Relaxed point defects in NiSi (P213)

Each is one defect in a periodic cell, named by the atoms that it adds and removes. Nearby atoms may have rearranged, and its site needn't be the most stable one. Unless it was free, the lattice is the bulk crystal's, which may come from another functional.

S in place of one Ni atom (Ni35SSi36), relaxed in r2SCAN:
72
Lattice="0 -4.4644 -8.9289 -8.9289 0 4.4644 -4.4644 8.9289 0" pbc="T T T"
Si -2.61 -2.661 -7.167
Ni -4.905 -1.789 -7.131
Ni -4.973 2.566 -6.956
Si -4.812 -4.013 -6.26
Ni -2.683 -0.444 -6.262
Ni -7.069 4.039 -6.25
Si -4.815 4.924 -6.254
Ni -7.152 -0.465 -6.209
Si -4.909 0.39 -6.194
Ni -6.205 -2.659 -4.921
Ni -1.767 -2.68 -4.9
Si -4.013 -1.797 -4.888
Ni -10.696 1.855 -4.892
Si -8.477 2.712 -4.891
Si -8.48 -1.779 -4.816
Ni -6.238 1.8 -4.85
Si -4.014 2.675 -4.85
S -8.884 -4.395 -4.439
Si -1.807 -0.456 -4.072
Si -6.248 -0.414 -4.012
Si -10.728 -0.345 -4.017
Ni -8.465 0.505 -4.006
Ni -3.99 0.451 -3.99
Si -6.23 4.04 -4.026
Si -10.69 4.103 -4.005
Ni -8.426 4.919 -4.003
Ni -3.994 4.924 -3.978
Si -7.197 -2.733 -2.739
Ni -4.914 -1.774 -2.676
Ni -9.396 -1.732 -2.656
Si -11.619 1.853 -2.667
Si -2.7 1.87 -2.674
Ni -9.352 2.692 -2.656
Ni -4.937 2.685 -2.656
Si -7.128 6.263 -2.654
Ni -4.918 7.124 -2.707
Si -7.124 1.806 -2.639
Ni -7.143 -0.456 -1.775
Ni -2.737 -0.444 -1.827
Si -4.919 0.442 -1.804
Si -9.35 0.451 -1.796
Ni -11.577 4.007 -1.751
Ni -7.139 4.016 -1.754
Ni -2.687 4.105 -1.778
Si -9.332 4.898 -1.787
Si -4.928 4.878 -1.795
Ni -10.7 1.779 -0.452
Ni -1.889 2.017 -0.525
Ni -10.708 6.248 -0.489
Si -3.989 6.939 -0.549
Si -8.52 7.108 -0.459
Si -8.484 -1.796 -0.426
Ni -6.247 1.78 -0.43
Si -8.483 2.67 -0.408
Si -4.071 2.724 -0.429
Ni -6.284 6.193 -0.427
Si -6.209 -0.446 0.394
Ni -8.448 0.446 0.445
Ni -3.999 0.492 0.416
Si -10.708 4.039 0.438
Si -6.288 4.005 0.481
Ni -8.482 4.913 0.49
Ni -4.059 4.919 0.507
Si -6.455 8.357 0.461
Ni -9.356 2.696 1.806
Si -11.534 6.282 1.76
Ni -9.293 7.149 1.78
Si -7.123 1.754 1.857
Si -7.122 6.222 1.863
Si -9.521 0.489 2.455
Ni -11.379 8.411 2.581
Si -9.36 4.907 2.708

S in place of one Si atom (Ni36SSi35), relaxed in r2SCAN:
72
Lattice="0 -4.4644 -8.9289 -8.9289 0 4.4644 -4.4644 8.9289 0" pbc="T T T"
Ni -4.925 2.648 -7.169
Si -2.668 -2.682 -7.126
Si -4.904 -4.033 -6.275
Ni -7.163 -0.423 -6.283
Si -4.91 0.426 -6.274
Si -4.906 4.845 -6.286
Ni -2.7 -0.472 -6.234
Ni -7.163 4.006 -6.246
Ni -6.244 -2.668 -5.02
Ni -1.74 -2.669 -4.931
Si -8.467 -1.828 -4.908
Si -4.045 -1.813 -4.912
Ni -10.708 1.781 -4.903
Ni -6.246 1.81 -4.943
Si -4.038 2.645 -4.898
Si -8.517 2.684 -4.885
Ni -8.524 -4.084 -4.074
Si -6.262 -0.414 -4.065
Si -10.717 -0.444 -4.029
Si -1.816 -0.435 -4.02
Ni -8.473 0.448 -4.027
Ni -4.024 0.456 -4.015
Si -10.755 4.068 -4.017
Si -6.262 4.052 -4.046
Ni -8.497 4.927 -4.009
Ni -4.017 4.893 -4
Ni -9.434 -1.825 -2.701
Ni -4.839 -1.769 -2.722
Si -11.585 1.759 -2.678
Si -2.661 1.785 -2.663
Si -7.134 1.873 -2.715
Ni -9.39 2.679 -2.693
Ni -4.903 2.698 -2.691
Si -7.123 6.258 -2.684
Ni -4.931 7.14 -2.691
S -7.109 -2.398 -2.282
Ni -2.69 -0.455 -1.772
Ni -7.157 -0.213 -1.784
Si -9.393 0.423 -1.825
Si -4.892 0.439 -1.802
Ni -11.62 3.877 -1.794
Ni -7.144 4.028 -1.791
Ni -2.683 3.991 -1.77
Si -9.372 4.883 -1.78
Si -4.887 4.899 -1.796
Ni -6.228 1.825 -0.465
Ni -1.768 1.773 -0.455
Ni -6.252 6.244 -0.476
Si -4.029 7.11 -0.45
Si -8.446 -1.794 -0.414
Ni -10.701 1.744 -0.444
Si -8.491 2.651 -0.447
Si -4.016 2.653 -0.434
Si -8.503 7.129 -0.433
Ni -10.629 6.195 -0.252
Si -6.246 -0.415 0.433
Ni -8.472 0.421 0.441
Ni -3.997 0.451 0.448
Si -10.739 3.986 0.428
Si -6.264 4.037 0.417
Ni -4.017 4.903 0.449
Si -6.268 8.482 0.428
Ni -8.459 4.896 0.452
Si -7.136 1.808 1.768
Ni -9.375 2.673 1.779
Ni -4.914 2.688 1.755
Si -7.14 6.273 1.78
Ni -9.385 7.146 1.817
Si -11.613 6.25 1.851
Si -9.372 0.422 2.646
Ni -7.157 -0.441 2.68
Si -9.367 4.88 2.672
